Relaxed structures from a DFT study of Sn on N's site at the I2 stacking fault on (0001) in AlN (P63mc)

They can include metastable forms and reference structures, such as a clean host or a free molecule. Learned potentials proposed many of the starting structures, and made any amorphous part.

A guest at one site (Al120N119Sn, charge -1), relaxed in r2SCAN:
240
Lattice="9.3213 -5.3817 0 0 10.7633 0 -1.5536 -0.8969 24.9637" pbc="T T T"
N 4.658 -2.691 1.827
N 7.768 -2.691 1.837
N -0.001 0 1.841
N 3.104 -0.002 1.836
N 6.212 -0.001 1.829
N 1.55 2.69 1.836
N 4.659 2.691 1.827
N 7.765 2.692 1.837
N -0.002 5.38 1.827
N 3.105 5.381 1.829
N 6.213 5.38 1.837
N 1.553 8.074 1.837
Al 6.209 -3.586 2.422
Al 1.552 -0.897 2.436
Al 4.662 -0.9 2.426
Al 7.766 -0.893 2.426
Al -0.002 1.793 2.436
Al 3.109 1.795 2.423
Al 6.209 1.791 2.426
Al 1.551 4.488 2.426
Al 4.655 4.482 2.426
Al 7.766 4.484 2.435
Al -0.002 7.171 2.422
Al 3.109 7.173 2.426
N 6.205 -3.584 4.305
N 1.552 -0.898 4.331
N 4.665 -0.901 4.312
N 7.766 -0.89 4.312
N -0.002 1.794 4.331
N 3.113 1.798 4.305
N 6.206 1.79 4.312
N 1.552 4.492 4.312
N 4.652 4.481 4.312
N 7.766 4.484 4.33
N -0.002 7.166 4.305
N 3.111 7.171 4.312
Al 4.656 -2.69 4.925
Al 7.751 -2.682 4.901
Al -0.002 0 4.932
Al 3.121 0.008 4.902
Al 6.212 0 4.926
Al 1.566 2.7 4.902
Al 4.661 2.692 4.925
Al 7.765 2.673 4.901
Al -0.002 5.378 4.925
Al 3.105 5.381 4.926
Al 6.197 5.389 4.901
Al 1.552 8.054 4.901
N 4.652 -2.688 6.815
N 7.738 -2.675 6.776
N -0.002 0 6.848
N 3.133 0.015 6.776
N 6.212 0 6.815
N 1.579 2.707 6.776
N 4.665 2.694 6.815
N 7.765 2.658 6.776
N -0.002 5.374 6.815
N 3.105 5.381 6.815
N 6.184 5.397 6.776
N 1.552 8.04 6.776
Al 1.614 -0.933 7.333
Al -0.002 1.865 7.333
Al 7.704 4.449 7.333
Al 6.208 -3.586 7.419
Al 4.662 -0.895 7.428
Al 7.762 -0.896 7.428
Al 3.11 1.796 7.419
Al 6.213 1.789 7.428
Al 1.555 4.486 7.428
Al 4.655 4.487 7.428
Al -0.002 7.17 7.419
Al 3.105 7.171 7.428
N 1.639 -0.948 9.179
N -0.002 1.894 9.179
N 7.679 4.434 9.179
N 6.211 -3.588 9.315
N 4.664 -0.896 9.317
N 7.762 -0.893 9.317
N 3.106 1.794 9.315
N 6.211 1.788 9.317
N 1.555 4.488 9.317
N 4.653 4.485 9.317
N -0.002 7.174 9.315
N 3.107 7.17 9.317
Al -0.002 0 9.424
Al 4.653 -2.688 9.926
Al 7.765 -2.698 9.935
Al 3.1 0.004 9.935
Al 6.212 -0.001 9.925
Al 1.552 2.684 9.935
Al 4.665 2.694 9.926
Al 7.772 2.693 9.935
Al -0.002 5.374 9.926
Al 3.105 5.381 9.925
Al 6.218 5.385 9.935
Al 1.545 8.075 9.935
N 4.622 -2.67 11.84
N 7.67 -2.57 11.85
Sn -0.002 -0.001 11.783
N 3.259 0.022 11.85
N 6.212 -0.001 11.83
N 7.708 2.546 11.85
N 4.696 2.712 11.84
N 1.648 2.812 11.85
N -0.002 5.338 11.84
N 3.105 5.381 11.83
N 6.059 5.404 11.85
N 1.609 7.928 11.85
Al 3.063 -1.77 12.451
Al 6.135 -1.739 12.454
Al 7.756 0.802 12.454
Al 4.745 0.935 12.454
Al -0.002 3.539 12.451
Al 3.182 3.643 12.454
Al 6.254 3.612 12.451
Al 1.561 6.184 12.454
Al 4.572 6.317 12.454
Al 7.437 -4.296 12.598
Al 1.88 1.086 12.598
Al -0.002 8.59 12.598
N 3.091 -1.786 14.369
N 6.175 -1.781 14.38
N 4.689 0.922 14.38
N 7.772 0.858 14.38
N -0.002 3.571 14.369
N 3.142 3.601 14.38
N 6.226 3.595 14.369
N 1.545 6.239 14.38
N 4.628 6.303 14.38
N 7.671 -4.431 14.508
N 1.646 0.951 14.508
N -0.002 8.86 14.508
Al 6.141 -3.547 15.049
Al 1.54 -0.891 14.954
Al 4.637 -0.873 14.974
Al 7.756 -0.929 14.974
Al -0.002 1.78 14.954
Al 3.176 1.834 15.049
Al 6.244 1.801 14.974
Al 1.562 4.453 14.974
Al 4.681 4.508 14.974
Al 7.777 4.491 14.954
Al -0.002 7.093 15.049
Al 3.073 7.182 14.974
N 6.177 -3.568 16.928
N 1.552 -0.897 16.875
N 4.65 -0.885 16.879
N 7.76 -0.911 16.879
N -0.002 1.794 16.875
N 3.141 1.814 16.928
N 6.227 1.795 16.879
N 1.558 4.471 16.879
N 4.667 4.496 16.879
N 7.766 4.484 16.874
N -0.002 7.134 16.928
N 3.091 7.176 16.879
Al 7.759 -4.481 17.438
Al 1.559 0.9 17.438
Al -0.002 8.961 17.438
Al 3.096 -1.789 17.459
Al 6.199 -1.781 17.48
Al 4.677 0.901 17.48
Al 7.761 0.879 17.48
Al -0.002 3.577 17.459
Al 3.118 3.6 17.48
Al 6.221 3.593 17.459
Al 1.557 6.26 17.48
Al 4.641 6.283 17.48
N 7.764 -4.484 19.349
N 1.554 0.898 19.349
N -0.002 8.966 19.349
N 3.106 -1.795 19.36
N 6.21 -1.787 19.373
N 4.666 0.895 19.373
N 7.761 0.891 19.372
N -0.002 3.589 19.36
N 3.108 3.594 19.373
N 6.211 3.587 19.36
N 1.556 6.272 19.373
N 4.651 6.277 19.372
Al 6.213 -3.589 19.937
Al 1.548 -0.896 19.932
Al -0.002 1.79 19.932
Al 3.105 1.793 19.937
Al 7.769 4.486 19.932
Al -0.002 7.176 19.937
Al 4.656 -0.897 19.952
Al 7.767 -0.9 19.952
Al 6.215 1.796 19.952
Al 1.551 4.481 19.952
Al 4.662 4.485 19.952
Al 3.103 7.177 19.952
N 6.213 -3.589 21.836
N 1.55 -0.897 21.832
N 4.657 -0.897 21.844
N 7.767 -0.898 21.845
N -0.002 1.792 21.832
N 3.105 1.793 21.836
N 6.213 1.796 21.845
N 1.551 4.483 21.844
N 4.661 4.484 21.845
N 7.767 4.485 21.833
N -0.002 7.176 21.836
N 3.105 7.176 21.845
Al 7.767 -4.486 22.421
Al 3.102 -1.792 22.425
Al 6.212 -1.796 22.424
Al 1.55 0.896 22.42
Al 4.658 0.898 22.424
Al 7.767 0.897 22.426
Al -0.002 3.583 22.425
Al 3.106 3.586 22.424
Al 6.216 3.589 22.427
Al 1.549 6.278 22.424
Al 4.66 6.279 22.426
Al -0.002 8.97 22.421
N 7.766 -4.486 24.316
N 3.103 -1.793 24.317
N 6.212 -1.796 24.317
N 1.55 0.896 24.315
N 4.66 0.897 24.317
N 7.767 0.897 24.319
N -0.002 3.584 24.317
N 3.106 3.588 24.317
N 6.215 3.589 24.32
N 1.55 6.278 24.316
N 4.66 6.278 24.319
N -0.003 8.97 24.316
Al 6.214 -3.589 24.909
Al 1.55 -0.898 24.908
Al 4.658 -0.897 24.904
Al 7.766 -0.899 24.903
Al -0.003 1.792 24.908
Al 3.105 1.793 24.903
Al 6.212 1.794 24.909
Al 1.552 4.484 24.904
Al 4.66 4.484 24.909
Al 7.767 4.485 24.911
Al -0.001 7.177 24.909
Al 3.104 7.176 24.903

A guest at one site (Al120N119Sn, charge -1), relaxed in r2SCAN:
240
Lattice="9.3213 -5.3817 0 0 10.7633 0 -1.5536 -0.8969 24.9637" pbc="T T T"
N 4.655 2.688 1.849
N 4.658 -2.69 1.853
N 7.766 -2.694 1.853
N -0.003 -0.001 1.854
N 3.104 0 1.853
N 6.21 -0.001 1.85
N 1.551 2.689 1.853
N 7.763 2.689 1.853
N -0.002 5.38 1.853
N 3.103 5.379 1.85
N 6.209 5.379 1.853
N 1.55 8.073 1.853
Al 6.211 -3.589 2.44
Al 1.551 -0.898 2.444
Al 4.658 -0.898 2.444
Al 7.764 -0.898 2.439
Al -0.003 1.793 2.444
Al 3.104 1.793 2.444
Al 6.209 1.792 2.44
Al 1.551 4.484 2.444
Al 4.656 4.482 2.44
Al 7.763 4.483 2.442
Al -0.004 7.174 2.44
Al 3.104 7.174 2.439
N 6.211 -3.59 4.329
N 1.55 -0.899 4.336
N 4.659 -0.899 4.335
N 7.764 -0.898 4.328
N -0.004 1.793 4.336
N 3.105 1.793 4.336
N 6.21 1.792 4.329
N 1.55 4.486 4.335
N 4.656 4.483 4.329
N 7.762 4.482 4.334
N -0.004 7.175 4.329
N 3.104 7.174 4.328
Al 4.658 -2.697 4.926
Al 7.761 -2.69 4.927
Al -0.006 -0.003 4.926
Al 3.106 -0.002 4.927
Al 6.215 0 4.926
Al 1.55 2.692 4.927
Al 4.661 2.691 4.928
Al 7.763 2.685 4.926
Al -0.007 5.383 4.926
Al 3.107 5.383 4.926
Al 6.206 5.382 4.926
Al 1.55 8.067 4.927
N 4.659 -2.701 6.812
N 7.758 -2.689 6.815
N -0.01 -0.005 6.815
N 3.11 -0.005 6.815
N 6.22 0.001 6.812
N 1.55 2.696 6.815
N 4.663 2.693 6.816
N 7.762 2.681 6.812
N -0.01 5.387 6.812
N 3.11 5.387 6.812
N 6.202 5.383 6.812
N 1.55 8.064 6.815
Al 6.211 -3.592 7.427
Al 1.55 -0.905 7.401
Al 4.675 -0.909 7.396
Al 7.767 -0.897 7.427
Al -0.009 1.796 7.401
Al 3.109 1.796 7.402
Al 6.21 1.789 7.427
Al 1.55 4.504 7.396
Al 4.654 4.484 7.427
Al 7.746 4.473 7.396
Al -0.006 7.176 7.427
Al 3.106 7.176 7.427
N 6.218 -3.597 9.319
N 1.55 -0.901 9.283
N 4.696 -0.921 9.269
N 7.775 -0.9 9.319
N -0.006 1.794 9.283
N 3.106 1.794 9.283
N 6.204 1.784 9.319
N 1.55 4.529 9.269
N 4.647 4.481 9.319
N 7.725 4.461 9.269
N -0.007 7.184 9.319
N 3.107 7.184 9.319
Al -0.048 -0.027 9.825
Al 3.148 -0.027 9.825
Al 1.55 2.741 9.825
Al 4.668 -2.693 9.926
Al 7.771 -2.696 9.93
Al 6.217 -0.01 9.926
Al 4.65 2.685 9.93
Al 7.754 2.688 9.926
Al 0.001 5.39 9.926
Al 3.099 5.39 9.926
Al 6.204 5.372 9.926
Al 1.55 8.079 9.93
N -0.075 -0.043 11.687
N 3.175 -0.043 11.687
N 1.55 2.772 11.687
N 4.666 -2.693 11.828
N 7.767 -2.694 11.837
N 6.216 -0.008 11.828
N 4.654 2.688 11.837
N 7.756 2.688 11.828
N 0 5.388 11.828
N 3.1 5.388 11.828
N 6.206 5.373 11.828
N 1.55 8.074 11.837
Al 1.55 0.896 12.017
Al 7.764 0.896 12.44
Al 4.657 6.277 12.44
Al 7.771 -4.488 12.452
Al 3.101 -1.788 12.452
Al 6.21 -1.795 12.457
Al 4.65 0.894 12.452
Al 0.001 3.581 12.452
Al 3.099 3.581 12.452
Al 6.211 3.587 12.457
Al 1.55 6.277 12.457
Al -0.001 8.975 12.452
Sn 1.55 0.895 14.344
N 7.764 0.895 14.342
N 4.657 6.277 14.342
N 7.608 -4.475 14.37
N 3.172 -1.937 14.37
N 6.182 -1.779 14.375
N 4.814 0.907 14.37
N 6.239 3.603 14.375
N -0.092 3.716 14.37
N 3.192 3.716 14.37
N 1.55 6.245 14.375
N -0.072 8.827 14.37
Al 6.122 -3.561 14.978
Al 4.622 -0.878 14.988
Al 7.695 -0.835 14.978
Al 6.3 1.821 14.978
Al 1.55 4.443 14.988
Al 4.726 4.546 14.978
Al 7.799 4.504 14.988
Al -0.024 7.083 14.978
Al 3.124 7.083 14.978
Al 1.55 -1.301 15.097
Al -0.352 1.993 15.097
Al 3.452 1.994 15.097
N 6.182 -3.578 16.889
N 4.648 -0.893 16.898
N 7.74 -0.879 16.889
N 6.239 1.803 16.889
N 1.55 4.473 16.898
N 4.681 4.503 16.889
N 7.773 4.489 16.898
N -0.009 7.144 16.889
N 3.108 7.144 16.889
N 1.55 -1.028 16.986
N -0.116 1.857 16.986
N 3.216 1.857 16.986
Al 1.55 0.895 17.261
Al 7.722 -4.489 17.517
Al 3.127 -1.831 17.517
Al 6.203 -1.791 17.48
Al 4.7 0.893 17.517
Al 7.764 0.895 17.495
Al -0.023 3.624 17.517
Al 3.123 3.624 17.517
Al 6.218 3.591 17.479
Al 1.55 6.268 17.48
Al 4.657 6.277 17.495
Al -0.027 8.932 17.517
N 1.55 0.895 19.29
N 7.742 -4.498 19.406
N 3.125 -1.809 19.406
N 6.215 -1.798 19.383
N 4.679 0.884 19.406
N 7.764 0.896 19.391
N -0.005 3.611 19.406
N 3.105 3.611 19.406
N 6.206 3.584 19.382
N 1.55 6.283 19.383
N 4.657 6.277 19.391
N -0.025 8.955 19.406
Al 1.55 -0.884 19.912
Al 0.009 1.785 19.912
Al 3.091 1.785 19.912
Al 6.206 -3.586 19.979
Al 4.666 -0.904 19.98
Al 7.76 -0.896 19.979
Al 6.215 1.795 19.979
Al 1.55 4.494 19.98
Al 4.662 4.486 19.979
Al 7.755 4.478 19.98
Al -0.003 7.169 19.979
Al 3.103 7.169 19.979
N 1.55 -0.895 21.833
N 0 1.791 21.833
N 3.1 1.791 21.833
N 6.207 -3.586 21.871
N 4.66 -0.9 21.872
N 7.76 -0.897 21.871
N 6.214 1.796 21.871
N 1.55 4.487 21.872
N 4.662 4.484 21.871
N 7.761 4.482 21.872
N -0.002 7.17 21.871
N 3.102 7.17 21.871
Al 7.77 -4.483 22.435
Al 3.097 -1.792 22.434
Al 1.55 0.895 22.423
Al 4.651 0.899 22.434
Al -0.004 3.579 22.434
Al 3.104 3.579 22.434
Al 0.002 8.972 22.435
Al 6.209 -1.795 22.455
Al 7.764 0.896 22.454
Al 6.212 3.587 22.456
Al 1.55 6.276 22.455
Al 4.657 6.277 22.454
N 7.767 -4.485 24.334
N 3.1 -1.794 24.333
N 6.21 -1.795 24.346
N 1.55 0.895 24.326
N 4.655 0.897 24.333
N 7.764 0.896 24.345
N -0.004 3.583 24.333
N 3.104 3.583 24.333
N 6.211 3.587 24.346
N 1.55 6.277 24.346
N 4.657 6.277 24.345
N -0.001 8.97 24.334
Al 6.213 -3.59 24.925
Al 1.55 -0.896 24.921
Al 4.654 -0.897 24.92
Al 7.767 -0.9 24.925
Al -0.001 1.791 24.921
Al 3.101 1.791 24.919
Al 6.208 1.792 24.925
Al 1.55 4.48 24.92
Al 4.655 4.482 24.925
Al 7.767 4.485 24.922
Al -0.003 7.177 24.925
Al 3.103 7.177 24.925

A guest at one site (Al120N119Sn, charge -1), relaxed in r2SCAN:
240
Lattice="9.3213 -5.3817 0 0 10.7633 0 -1.5536 -0.8969 24.9637" pbc="T T T"
N 4.659 -2.701 1.819
N 7.759 -2.687 1.819
N -0.008 -0.005 1.81
N 3.106 -0.004 1.834
N 6.22 -0.005 1.809
N 1.55 2.691 1.834
N 4.662 2.691 1.833
N 7.774 2.695 1.819
N -0.009 5.385 1.819
N 3.106 5.388 1.809
N 6.221 5.385 1.819
N 1.553 8.062 1.819
Al 6.213 -3.589 2.433
Al 1.537 -0.908 2.406
Al 4.675 -0.908 2.407
Al 7.766 -0.898 2.433
Al -0.018 1.785 2.406
Al 3.106 1.793 2.426
Al 6.23 1.785 2.406
Al 1.551 4.502 2.407
Al 4.661 4.502 2.406
Al 7.767 4.484 2.433
Al -0.001 7.175 2.433
Al 3.106 7.174 2.433
N 6.213 -3.589 4.32
N 1.525 -0.917 4.28
N 4.687 -0.917 4.28
N 7.766 -0.898 4.323
N -0.031 1.779 4.28
N 3.106 1.793 4.332
N 6.243 1.779 4.28
N 1.55 4.517 4.28
N 4.662 4.517 4.28
N 7.767 4.484 4.323
N -0.001 7.175 4.32
N 3.106 7.174 4.323
Al 3.106 -0.066 4.826
Al 1.496 2.722 4.826
Al 4.716 2.722 4.826
Al 4.661 -2.697 4.932
Al 7.761 -2.691 4.932
Al 0.003 0.001 4.932
Al 6.209 0.001 4.932
Al 7.772 2.691 4.932
Al -0.005 5.385 4.932
Al 3.106 5.376 4.932
Al 6.217 5.385 4.932
Al 1.551 8.066 4.932
N 3.106 -0.095 6.666
N 1.471 2.737 6.666
N 4.741 2.737 6.666
N 4.656 -2.709 6.819
N 7.754 -2.68 6.819
N 0.024 0.013 6.835
N 6.188 0.013 6.835
N 7.78 2.702 6.819
N -0.018 5.386 6.819
N 3.106 5.352 6.835
N 6.23 5.386 6.819
N 1.556 8.054 6.819
Al 3.106 1.793 6.945
Al 6.213 -3.589 7.428
Al 1.582 -0.905 7.436
Al 4.63 -0.905 7.436
Al 7.746 -0.886 7.432
Al 0.008 1.821 7.436
Al 6.204 1.821 7.436
Al 1.532 4.462 7.436
Al 4.68 4.462 7.436
Al 7.787 4.496 7.432
Al -0.001 7.175 7.428
Al 3.106 7.151 7.432
N 6.213 -3.589 9.324
N 1.52 -1.05 9.339
N 4.692 -1.05 9.339
N 7.71 -0.865 9.333
N -0.149 1.841 9.339
Sn 3.106 1.793 9.309
N 6.362 1.841 9.339
N 7.824 4.517 9.333
N 1.437 4.588 9.339
N 4.775 4.588 9.339
N 3.106 7.109 9.333
N -0.001 7.174 9.324
Al 4.661 -2.796 9.937
Al 7.676 -2.641 9.937
Al 0.069 0.039 9.918
Al 6.143 0.039 9.918
Al 7.857 2.74 9.937
Al 3.106 5.3 9.918
Al -0.09 5.434 9.937
Al 6.302 5.434 9.937
Al 1.551 7.968 9.937
Al 3.106 -0.381 10.117
Al 1.223 2.88 10.117
Al 4.989 2.88 10.117
N 0.022 0.012 11.843
N 6.19 0.012 11.843
N 3.106 5.354 11.843
N 4.651 -2.734 11.864
N 7.735 -2.663 11.864
N 7.799 2.719 11.864
N -0.042 5.394 11.864
N 6.254 5.394 11.864
N 1.561 8.029 11.864
N 3.106 -0.115 12.012
N 1.454 2.747 12.012
N 4.759 2.747 12.012
Al 7.795 -4.462 12.453
Al 3.106 -1.883 12.545
Al 6.178 -1.782 12.453
Al 1.564 0.903 12.454
Al 4.648 0.903 12.454
Al 7.738 0.92 12.453
Al -0.077 3.631 12.545
Al 3.106 3.573 12.454
Al 6.289 3.631 12.545
Al 1.546 6.241 12.453
Al 4.666 6.241 12.453
Al 0.034 8.981 12.453
N 7.78 -4.475 14.371
N 3.106 -1.838 14.435
N 6.197 -1.789 14.371
N 1.554 0.897 14.391
N 4.658 0.897 14.391
N 7.754 0.907 14.371
N -0.038 3.608 14.435
N 3.106 3.585 14.391
N 6.25 3.608 14.435
N 1.549 6.261 14.371
N 4.663 6.261 14.371
N 0.015 8.974 14.371
Al 6.213 -3.589 14.962
Al 1.562 -0.896 14.98
Al 4.65 -0.897 14.98
Al 7.736 -0.88 14.992
Al 0.005 1.8 14.98
Al 3.106 1.793 14.978
Al 6.207 1.801 14.98
Al 1.549 4.475 14.98
Al 4.663 4.475 14.98
Al 7.798 4.501 14.992
Al 3.106 7.139 14.992
Al -0.001 7.175 14.962
N 6.213 -3.589 16.864
N 1.554 -0.899 16.877
N 4.658 -0.899 16.877
N 7.753 -0.89 16.884
N -0.001 1.795 16.877
N 3.106 1.793 16.878
N 6.213 1.795 16.877
N 1.551 4.483 16.877
N 4.661 4.483 16.877
N 7.78 4.491 16.884
N -0.001 7.175 16.864
N 3.106 7.159 16.884
Al 7.769 -4.48 17.459
Al 3.106 -1.801 17.45
Al 6.207 -1.796 17.459
Al 1.553 0.896 17.456
Al 4.659 0.896 17.455
Al 7.765 0.902 17.458
Al -0.006 3.59 17.45
Al 3.106 3.586 17.456
Al 6.219 3.59 17.45
Al 1.548 6.273 17.459
Al 4.664 6.273 17.458
Al 0.005 8.967 17.459
N 3.106 -1.797 19.347
N -0.003 3.587 19.347
N 6.216 3.588 19.347
N 7.767 -4.483 19.352
N 6.211 -1.797 19.352
N 1.552 0.896 19.351
N 4.659 0.896 19.351
N 7.768 0.898 19.351
N 3.106 3.587 19.351
N 1.55 6.277 19.352
N 4.662 6.277 19.351
N 0.001 8.967 19.352
Al 6.214 -3.589 19.938
Al 1.554 -0.898 19.936
Al 4.658 -0.898 19.935
Al 7.766 -0.897 19.933
Al 0 1.794 19.936
Al 3.106 1.793 19.935
Al 6.213 1.794 19.933
Al 1.551 4.482 19.935
Al 4.66 4.483 19.933
Al 7.768 4.485 19.934
Al -0.001 7.175 19.938
Al 3.106 7.174 19.933
N 6.214 -3.59 21.827
N 1.553 -0.897 21.828
N 4.658 -0.898 21.827
N 7.767 -0.898 21.824
N 0 1.793 21.828
N 3.105 1.792 21.828
N 6.212 1.793 21.824
N 1.552 4.482 21.827
N 4.659 4.483 21.824
N 7.768 4.484 21.827
N -0.001 7.175 21.827
N 3.106 7.175 21.824
Al 7.767 -4.485 22.418
Al 3.105 -1.796 22.417
Al 6.214 -1.795 22.412
Al 1.553 0.896 22.42
Al 4.66 0.897 22.417
Al 7.766 0.896 22.414
Al -0.002 3.587 22.417
Al 3.107 3.586 22.417
Al 6.213 3.587 22.412
Al 1.553 6.278 22.412
Al 4.659 6.277 22.414
Al 0 8.968 22.418
N 7.767 -4.484 24.308
N 3.105 -1.796 24.307
N 6.214 -1.795 24.298
N 1.553 0.896 24.312
N 4.66 0.898 24.307
N 7.767 0.896 24.3
N -0.003 3.586 24.307
N 3.108 3.586 24.307
N 6.213 3.586 24.298
N 1.553 6.278 24.298
N 4.659 6.277 24.3
N 0 8.967 24.308
Al 6.209 -3.586 24.898
Al 1.553 -0.899 24.905
Al 4.663 -0.9 24.893
Al 7.762 -0.896 24.898
Al -0.002 1.793 24.905
Al 3.107 1.793 24.904
Al 6.217 1.796 24.898
Al 1.553 4.487 24.893
Al 4.664 4.486 24.898
Al 7.763 4.482 24.893
Al -0.001 7.17 24.898
Al 3.106 7.17 24.898

A guest at one site (Al120N119Sn, charge -1), relaxed in r2SCAN:
240
Lattice="9.3213 -5.3817 0 0 10.7633 0 -1.5536 -0.8969 24.9637" pbc="T T T"
N 4.657 -2.69 1.877
N 7.764 -2.691 1.876
N -0.004 0 1.878
N 3.103 0.003 1.865
N 6.212 0.003 1.864
N 1.552 2.689 1.865
N 4.657 2.691 1.857
N 7.762 2.689 1.864
N -0.003 5.382 1.877
N 3.106 5.381 1.864
N 6.208 5.381 1.864
N 1.55 8.073 1.876
Al 6.211 -3.59 2.455
Al 1.552 -0.896 2.457
Al 4.658 -0.894 2.452
Al 7.763 -0.896 2.457
Al -0.002 1.795 2.457
Al 3.106 1.795 2.451
Al 6.209 1.795 2.451
Al 1.553 4.484 2.452
Al 4.657 4.483 2.451
Al 7.761 4.483 2.452
Al -0.006 7.177 2.455
Al 3.104 7.174 2.457
N 6.211 -3.589 4.345
N 1.55 -0.897 4.348
N 4.658 -0.896 4.345
N 7.764 -0.897 4.348
N -0.003 1.794 4.348
N 3.105 1.795 4.345
N 6.21 1.794 4.344
N 1.551 4.485 4.345
N 4.657 4.485 4.344
N 7.762 4.484 4.345
N -0.005 7.177 4.345
N 3.103 7.175 4.348
Al 4.659 -2.691 4.935
Al 7.763 -2.692 4.936
Al -0.006 -0.001 4.935
Al 3.104 0 4.935
Al 6.212 0 4.937
Al 1.55 2.692 4.935
Al 4.658 2.692 4.934
Al 7.764 2.69 4.936
Al -0.003 5.383 4.935
Al 3.104 5.382 4.937
Al 6.21 5.382 4.936
Al 1.548 8.072 4.936
N 4.66 -2.691 6.824
N 7.762 -2.693 6.825
N -0.008 -0.003 6.826
N 3.104 -0.002 6.823
N 6.215 -0.002 6.826
N 1.548 2.692 6.823
N 4.659 2.692 6.823
N 7.766 2.689 6.824
N -0.003 5.385 6.824
N 3.104 5.386 6.826
N 6.21 5.385 6.824
N 1.547 8.071 6.825
Al 6.21 -3.588 7.431
Al 1.547 -0.899 7.416
Al 4.66 -0.899 7.416
Al 7.771 -0.901 7.419
Al -0.007 1.793 7.416
Al 3.104 1.794 7.41
Al 6.214 1.793 7.417
Al 1.549 4.488 7.416
Al 4.658 4.488 7.417
Al 7.757 4.481 7.42
Al -0.004 7.175 7.431
Al 3.104 7.184 7.419
N 6.211 -3.588 9.324
N 1.543 -0.897 9.301
N 4.664 -0.898 9.301
N 7.782 -0.907 9.305
N -0.008 1.788 9.301
N 3.104 1.794 9.293
N 6.215 1.788 9.302
N 1.553 4.491 9.301
N 4.654 4.491 9.302
N 7.746 4.474 9.305
N -0.004 7.176 9.324
N 3.104 7.197 9.305
Al 4.658 -2.683 9.925
Al 7.771 -2.696 9.925
Al -0.023 -0.011 9.886
Al 3.104 -0.004 9.883
Al 6.23 -0.011 9.886
Al 1.547 2.693 9.883
Al 4.66 2.693 9.884
Al 7.758 2.686 9.925
Al 0.004 5.379 9.925
Al 3.103 5.404 9.886
Al 6.203 5.379 9.925
Al 1.549 8.081 9.925
N 4.659 -2.675 11.829
N 7.777 -2.701 11.829
N -0.044 -0.023 11.768
N 3.104 -0.001 11.773
N 6.251 -0.023 11.768
N 1.549 2.691 11.773
N 4.658 2.691 11.773
N 7.752 2.681 11.829
N 0.011 5.376 11.829
N 3.104 5.428 11.768
N 6.196 5.376 11.829
N 1.548 8.088 11.829
Al 1.507 0.872 12.33
Al 4.7 0.872 12.33
Al 3.103 3.637 12.33
Al 7.757 -4.498 12.441
Al 3.104 -1.775 12.449
Al 6.226 -1.794 12.441
Al 7.772 0.884 12.441
Al 0.013 3.578 12.449
Al 6.194 3.578 12.449
Al 1.557 6.292 12.441
Al 4.649 6.292 12.441
Al -0.019 8.969 12.441
N 1.48 0.856 14.182
N 4.727 0.856 14.182
N 3.103 3.669 14.182
N 7.753 -4.503 14.342
N 6.232 -1.795 14.342
N 7.775 0.879 14.342
N 1.56 6.297 14.342
N 4.647 6.297 14.342
N -0.025 8.969 14.342
N 3.103 -1.764 14.363
N 0.022 3.573 14.363
N 6.185 3.573 14.363
Al 3.104 1.794 14.532
Al 6.211 -3.588 14.953
Al 1.532 -0.875 14.963
Al 4.675 -0.875 14.963
Al 7.788 -0.91 14.973
Al 0.006 1.767 14.963
Al 6.201 1.767 14.963
Al 1.578 4.49 14.963
Al 4.629 4.49 14.963
Al 7.741 4.471 14.973
Al -0.004 7.176 14.953
Al 3.103 7.203 14.973
N 6.211 -3.588 16.846
N -0.004 7.176 16.846
N 1.44 -1.008 16.87
N 4.767 -1.008 16.87
N 7.814 -0.926 16.879
N -0.155 1.754 16.87
Sn 3.104 1.794 16.863
N 6.362 1.754 16.87
N 7.714 4.456 16.879
N 1.509 4.635 16.87
N 4.698 4.635 16.87
N 3.104 7.233 16.879
Al 7.671 -4.525 17.471
Al 6.292 -1.855 17.471
Al 3.104 -1.721 17.466
Al 7.858 0.857 17.471
Al 0.06 3.551 17.466
Al 6.148 3.551 17.466
Al 1.538 6.38 17.471
Al 4.669 6.38 17.471
Al -0.085 8.909 17.471
Al 1.206 0.698 17.626
Al 5.001 0.698 17.626
Al 3.104 3.985 17.626
N 7.735 -4.497 19.383
N 3.104 -1.776 19.385
N 6.236 -1.813 19.383
N 7.793 0.884 19.383
N 0.012 3.579 19.385
N 6.195 3.579 19.385
N 1.546 6.31 19.383
N 4.661 6.31 19.383
N -0.029 8.951 19.383
N 1.438 0.833 19.503
N 4.769 0.833 19.503
N 3.104 3.717 19.503
Al 3.104 1.794 19.784
Al 6.211 -3.588 19.988
Al 1.53 -0.939 20.019
Al 4.677 -0.939 20.019
Al 7.777 -0.904 19.971
Al -0.05 1.798 20.019
Al 6.257 1.798 20.019
Al 1.523 4.523 20.019
Al 4.684 4.523 20.019
Al 7.752 4.478 19.971
Al -0.004 7.176 19.988
Al 3.104 7.19 19.971
N 3.104 1.794 21.796
N 6.211 -3.588 21.885
N 1.549 -0.924 21.905
N 4.658 -0.924 21.905
N 7.761 -0.895 21.875
N -0.028 1.807 21.905
N 6.235 1.807 21.905
N 1.527 4.5 21.905
N 4.68 4.5 21.905
N 7.768 4.487 21.875
N -0.004 7.176 21.885
N 3.104 7.172 21.875
Al 1.56 0.903 22.41
Al 4.647 0.903 22.41
Al 3.104 3.576 22.41
Al 7.758 -4.489 22.474
Al 3.104 -1.806 22.479
Al 6.217 -1.797 22.474
Al 7.771 0.893 22.474
Al -0.014 3.594 22.479
Al 6.221 3.594 22.479
Al 1.55 6.286 22.474
Al 4.657 6.286 22.474
Al -0.01 8.966 22.474
N 1.552 0.898 24.33
N 4.655 0.898 24.329
N 3.104 3.585 24.329
N 7.76 -4.489 24.366
N 3.104 -1.797 24.369
N 6.216 -1.795 24.366
N 7.768 0.893 24.366
N -0.007 3.59 24.369
N 6.214 3.59 24.369
N 1.552 6.284 24.366
N 4.656 6.284 24.366
N -0.009 8.968 24.366
Al 6.211 -3.588 24.949
Al 1.549 -0.89 24.93
Al 4.658 -0.89 24.93
Al 0.002 1.79 24.93
Al 3.104 1.794 24.918
Al 6.205 1.79 24.93
Al 1.556 4.482 24.93
Al 4.651 4.482 24.93
Al -0.003 7.176 24.949
Al 7.766 -0.898 24.952
Al 7.763 4.484 24.952
Al 3.104 7.177 24.952
